Relaxed structures from a DFT study of CH3C(O)O adsorbed on Rh(111)

They can include metastable forms and reference structures, such as a clean host or a free molecule. Learned potentials proposed many of the starting structures, and made any amorphous part.

A slab (C2H3O2Rh64), relaxed in rev-vdW-DF2 with the first 32 atoms held:
71
Lattice="10.7803 0 0 -5.3901 9.336 0 0 0 25" pbc="T T F"
Rh 0 1.556 6
Rh 2.695 1.556 6
Rh 5.39 1.556 6
Rh 8.085 1.556 6
Rh -1.347 3.89 6
Rh 1.347 3.89 6
Rh 4.043 3.89 6
Rh 6.738 3.89 6
Rh -2.695 6.224 6
Rh 0 6.224 6
Rh 2.695 6.224 6
Rh 5.39 6.224 6
Rh -4.043 8.558 6
Rh -1.348 8.558 6
Rh 1.348 8.558 6
Rh 4.043 8.558 6
Rh 1.347 0.778 8.2
Rh 4.043 0.778 8.2
Rh 6.738 0.778 8.2
Rh 9.433 0.778 8.2
Rh 0 3.112 8.2
Rh 2.695 3.112 8.2
Rh 5.39 3.112 8.2
Rh 8.085 3.112 8.2
Rh -1.347 5.446 8.2
Rh 1.347 5.446 8.2
Rh 4.043 5.446 8.2
Rh 6.738 5.446 8.2
Rh -2.695 7.78 8.2
Rh 0 7.78 8.2
Rh 2.695 7.78 8.2
Rh 5.39 7.78 8.2
Rh 2.696 0.004 10.36
Rh 10.768 0 10.36
Rh 1.346 2.341 10.361
Rh 4.039 2.338 10.363
Rh 6.733 2.335 10.364
Rh 9.425 2.335 10.362
Rh -0.003 4.673 10.36
Rh 2.689 4.689 10.391
Rh 5.383 4.673 10.364
Rh 8.078 4.67 10.363
Rh -1.35 7.005 10.359
Rh 1.342 7.006 10.386
Rh 4.026 7 10.38
Rh 6.729 7.005 10.363
Rh 0.009 9.33 10.39
Rh 2.679 9.332 10.382
Rh -0.003 1.564 12.528
Rh 2.686 1.561 12.528
Rh 5.377 1.573 12.528
Rh 8.086 1.573 12.526
Rh -1.357 3.891 12.53
Rh 1.333 3.883 12.524
Rh 4.042 3.885 12.527
Rh 6.732 3.895 12.53
Rh -2.707 6.228 12.527
Rh -0.044 6.211 12.515
Rh 5.401 6.228 12.528
Rh -4.046 8.567 12.527
Rh -1.374 8.563 12.527
Rh 4.071 8.58 12.513
Rh 2.69 6.222 12.603
Rh 1.338 8.568 12.601
O 2.578 6.419 14.668
O 1.438 8.383 14.666
C 1.994 7.393 15.245
C 1.932 7.361 16.749
H 0.973 6.906 17.045
H 2.747 6.75 17.152
H 1.965 8.379 17.152

A slab (C2H3O2Rh64), relaxed in rev-vdW-DF2 with the first 32 atoms held:
71
Lattice="10.7803 0 0 -5.3901 9.336 0 0 0 25" pbc="T T F"
Rh 0 1.556 6
Rh 2.695 1.556 6
Rh 5.39 1.556 6
Rh 8.085 1.556 6
Rh -1.347 3.89 6
Rh 1.347 3.89 6
Rh 4.043 3.89 6
Rh 6.738 3.89 6
Rh -2.695 6.224 6
Rh 0 6.224 6
Rh 2.695 6.224 6
Rh 5.39 6.224 6
Rh -4.043 8.558 6
Rh -1.348 8.558 6
Rh 1.348 8.558 6
Rh 4.043 8.558 6
Rh 1.347 0.778 8.2
Rh 4.043 0.778 8.2
Rh 6.738 0.778 8.2
Rh 9.433 0.778 8.2
Rh 0 3.112 8.2
Rh 2.695 3.112 8.2
Rh 5.39 3.112 8.2
Rh 8.085 3.112 8.2
Rh -1.347 5.446 8.2
Rh 1.347 5.446 8.2
Rh 4.043 5.446 8.2
Rh 6.738 5.446 8.2
Rh -2.695 7.78 8.2
Rh 0 7.78 8.2
Rh 2.695 7.78 8.2
Rh 5.39 7.78 8.2
Rh 2.692 0.003 10.362
Rh 8.079 0.004 10.386
Rh 10.771 0.004 10.361
Rh 1.336 2.339 10.361
Rh 4.045 2.333 10.358
Rh 6.742 2.33 10.38
Rh 9.412 2.328 10.391
Rh -0.008 4.673 10.361
Rh 2.685 4.676 10.361
Rh 5.386 4.669 10.362
Rh 8.078 4.669 10.364
Rh -1.352 7.008 10.364
Rh 1.342 7.023 10.391
Rh 4.034 7.008 10.361
Rh 6.733 7.005 10.363
Rh 0.005 9.334 10.38
Rh 0.008 1.561 12.527
Rh 2.68 1.566 12.526
Rh 5.342 1.584 12.515
Rh -1.353 3.903 12.527
Rh 1.338 3.896 12.528
Rh 4.026 3.898 12.526
Rh 6.72 3.911 12.528
Rh -2.702 6.228 12.529
Rh -0.014 6.222 12.527
Rh 2.695 6.214 12.527
Rh 5.385 6.225 12.528
Rh 4.071 8.542 12.518
Rh -4.046 8.562 12.528
Rh -1.374 8.562 12.528
Rh 8.08 1.561 12.598
Rh 1.341 8.56 12.599
O 7.936 1.397 14.664
O 1.41 8.766 14.665
C 7.354 0.422 15.243
C 7.282 0.466 16.746
H 6.379 1.026 17.031
H 8.154 0.99 17.153
H 1.815 8.789 17.155
